Relaxed surfaces of NdInNi (P-62m)

Miller indices refer to the conventional cell with roughly a = 7.5 Å, c = 3.9 Å. A slab's termination, or an adsorbate's site, needn't be the most stable one. Unless it was free, the lattice is the bulk crystal's, which may come from another functional.

A (11-21) slab (12 In, 12 Nd and 12 Ni atoms), relaxed in r2SCAN with the first 18 atoms held:
36
Lattice="8.4829 0 0 -1.5055 8.3482 0 0 0 25.0537" pbc="T T F"
In 1.006 1.204 10.477
Ni 2.736 3.273 10.501
Nd 5.943 7.111 10.96
In 5.284 3.828 11.192
In 2.83 5.879 11.192
Nd 4.12 0.711 11.63
Nd -0.031 4.18 11.63
Ni 6.977 1.582 11.859
Ni 0.318 7.147 11.859
In 2.83 3.386 13.194
Ni 4.56 5.456 13.218
Nd 0.79 0.945 13.677
In 7.108 6.011 13.909
In 4.654 8.062 13.909
Nd 5.943 2.893 14.347
Nd 1.793 6.363 14.347
Ni 3.648 0.981 14.577
Ni 0.318 3.764 14.577
In 6.146 7.354 7.77
Ni 0.799 0.955 7.975
In 3.363 1.587 8.372
In 0.964 3.592 8.372
Nd 4.124 4.934 8.357
Nd 6.622 1.962 8.913
Nd 0.755 6.865 8.913
Ni 6.905 4.958 9.128
Ni 3.654 7.675 9.128
Ni 6.336 7.581 15.906
In 4.622 5.53 16.141
Nd 2.593 3.102 16.307
In 7.971 1.765 16.703
In 0.322 8.158 16.703
Ni 5.629 3.09 16.941
Ni 2.042 6.088 16.941
Nd 5.106 0.165 16.95
Nd -0.744 5.054 16.95

A (11-21) slab (24 In, 24 Nd and 24 Ni atoms), relaxed in r2SCAN with the first 30 atoms held:
72
Lattice="8.4829 0 0 3.0111 16.6964 0 0 0 26.4123" pbc="T T F"
In 4.335 2.469 11.192
In 6.789 4.52 11.192
In 5.841 10.817 11.192
In 8.295 12.868 11.192
Nd 1.474 4.168 11.63
Nd 5.625 7.637 11.63
Nd 2.98 12.516 11.63
Nd 7.131 15.985 11.63
Ni 1.824 1.201 11.859
Ni 8.483 6.766 11.859
Ni 3.329 9.549 11.859
Ni 9.988 15.115 11.859
Ni 6.065 2.892 13.218
In 4.335 4.962 13.194
Ni 7.571 11.241 13.218
In 5.841 13.31 13.194
Nd 2.296 7.403 13.677
Nd 3.801 15.751 13.677
In 6.159 0.287 13.909
In 8.613 2.337 13.909
In 7.665 8.635 13.909
In 10.119 10.686 13.909
Nd 3.298 1.986 14.347
Nd 7.449 5.455 14.347
Nd 4.804 10.334 14.347
Nd 8.955 13.803 14.347
Ni 1.824 4.584 14.577
Ni 5.153 7.367 14.577
Ni 3.329 12.932 14.577
Ni 6.659 15.715 14.577
In 7.688 0.99 7.819
Ni 3.859 15.739 8.073
Nd 5.656 3.402 8.363
Nd 7.234 11.613 8.376
In 4.037 13.09 8.368
In 6.419 15.053 8.38
In 2.508 4.713 8.489
In 4.869 6.699 8.462
Nd 2.289 1.428 8.924
Nd 8.109 6.377 9.014
Nd 3.759 9.864 9.011
Nd 9.678 14.731 8.955
Ni 5.199 0.653 9.147
Ni 8.456 3.442 9.125
Ni 6.423 8.951 9.245
Ni 10.011 11.88 9.274
In 2.533 7.111 10.445
Ni 5.799 13.361 10.444
Ni 4.283 5.035 10.554
In 4.06 15.457 10.583
Nd 7.464 1.234 11.02
Nd 8.961 9.571 10.982
Ni 7.863 0.752 15.948
Ni 9.365 9.082 15.9
In 6.149 2.81 16.087
In 7.636 11.138 16.119
Nd 4.11 5.233 16.304
Nd 5.592 13.606 16.366
In 1.995 0.201 16.663
In 9.479 6.563 16.691
In 3.356 8.512 16.687
In 10.956 14.768 16.661
Ni 3.613 2.355 16.929
Ni 7.131 5.25 16.94
Ni 8.568 13.534 16.941
Nd 0.767 3.273 16.981
Nd 6.615 8.171 16.953
Ni 5.071 10.579 16.953
Nd 2.282 11.578 16.978
Nd 8.181 16.506 17.014
Ni 4.346 15.117 18.346
In 8.175 0.381 18.646

A (20-21) slab (15 In, 15 Nd and 15 Ni atoms), relaxed in r2SCAN with the first 16 atoms held:
45
Lattice="7.5158 0 0 3.7579 10.2105 0 0 0 27.227" pbc="T T F"
In 9.362 9.092 11.945
Ni 7.516 3.295 12.78
Nd 9.077 5.852 12.775
Nd 0.635 0.397 13.198
Ni 3.758 0.397 13.198
In 2.835 2.931 13.22
In 6.593 8.073 13.177
Nd 5.32 5.152 13.622
Ni 3.758 7.709 13.616
In 5.604 1.912 14.452
Ni 7.516 6.326 15.288
Nd 9.077 8.883 15.282
In 2.835 0.893 15.684
Ni 3.758 3.427 15.706
Nd 8.15 3.427 15.706
In 2.835 5.962 15.728
Nd 5.411 10.082 7.892
In 6.608 2.026 8.078
Ni 3.977 7.491 8.139
Nd 4.452 4.476 8.235
In 6.628 7.018 8.189
Ni 7.376 4.464 8.398
Nd 9.149 9.296 8.654
Ni 3.944 1.54 8.805
In 9.362 6.069 9.261
Ni 7.554 0.236 10.151
Nd 1.571 2.838 10.221
In 6.578 5.079 10.74
Nd 4.395 7.584 10.737
Ni 7.593 7.581 10.681
In 6.612 10.101 10.754
Ni 3.787 4.626 11.03
Nd 5.336 2.124 11.163
Nd 5.322 8.177 16.046
Ni 7.495 0.584 16.222
In 5.589 4.947 17.109
Nd 5.318 1.704 17.744
Ni 7.501 9.342 17.836
Ni 3.723 6.538 18.103
In 2.854 4.013 18.239
Nd 8.196 6.493 18.172
Ni 7.679 3.565 18.291
In 10.286 9.002 18.35
Nd 1.562 0.991 18.531
In 5.481 8.004 19.255

A (11-20) slab (9 In, 9 Nd and 9 Ni atoms), relaxed in r2SCAN with the first 9 atoms held:
27
Lattice="3.9335 0 0 0 13.0177 0 0 0 25.8052" pbc="T T F"
In 0 1.599 11.518
In 0 11.419 11.518
Ni 1.967 0 12.441
Ni 0 4.339 12.441
Ni 0 8.678 12.441
Nd 1.967 6.509 13.076
Nd 1.967 2.705 14.003
Nd 1.967 10.313 14.003
In 0 0 14.287
In 0 4.909 7.827
In 0 8.109 7.827
Ni 1.967 6.509 8.678
Ni 0 2.327 8.928
Ni 0 10.69 8.928
Nd 1.967 0 9.281
Nd 1.967 3.808 10.264
Nd 1.967 9.21 10.264
In 0 6.509 10.561
In 0 4.901 15.251
In 0 8.117 15.251
Ni 1.967 6.509 16.108
Ni 0 2.199 16.229
Ni 0 10.819 16.229
Nd 1.967 0 16.818
Nd 1.967 3.789 17.619
Nd 1.967 9.229 17.619
In 0 6.509 17.99

A (10-10) slab (6 In, 6 Nd and 6 Ni atoms), relaxed in r2SCAN:
18
Lattice="3.9335 0 0 0 7.5158 0 0 0 27.4385" pbc="T T F"
Nd 1.967 2.17 7.988
Ni 0 0.07 8.611
In 0 4.818 8.663
Ni 1.967 3.707 10.394
Nd 1.967 6.849 10.482
In 0 1.914 10.559
In 0 4.643 12.022
Ni 0 7.482 12.627
Nd 1.967 2.168 13.198
Nd 1.967 5.926 14.24
Ni 0 3.724 14.811
In 0 0.886 15.417
In 0 5.671 16.879
Nd 1.967 3.091 16.956
Ni 1.967 7.465 17.045
In 0 1.06 18.776
Ni 0 3.828 18.828
Nd 1.967 5.928 19.451
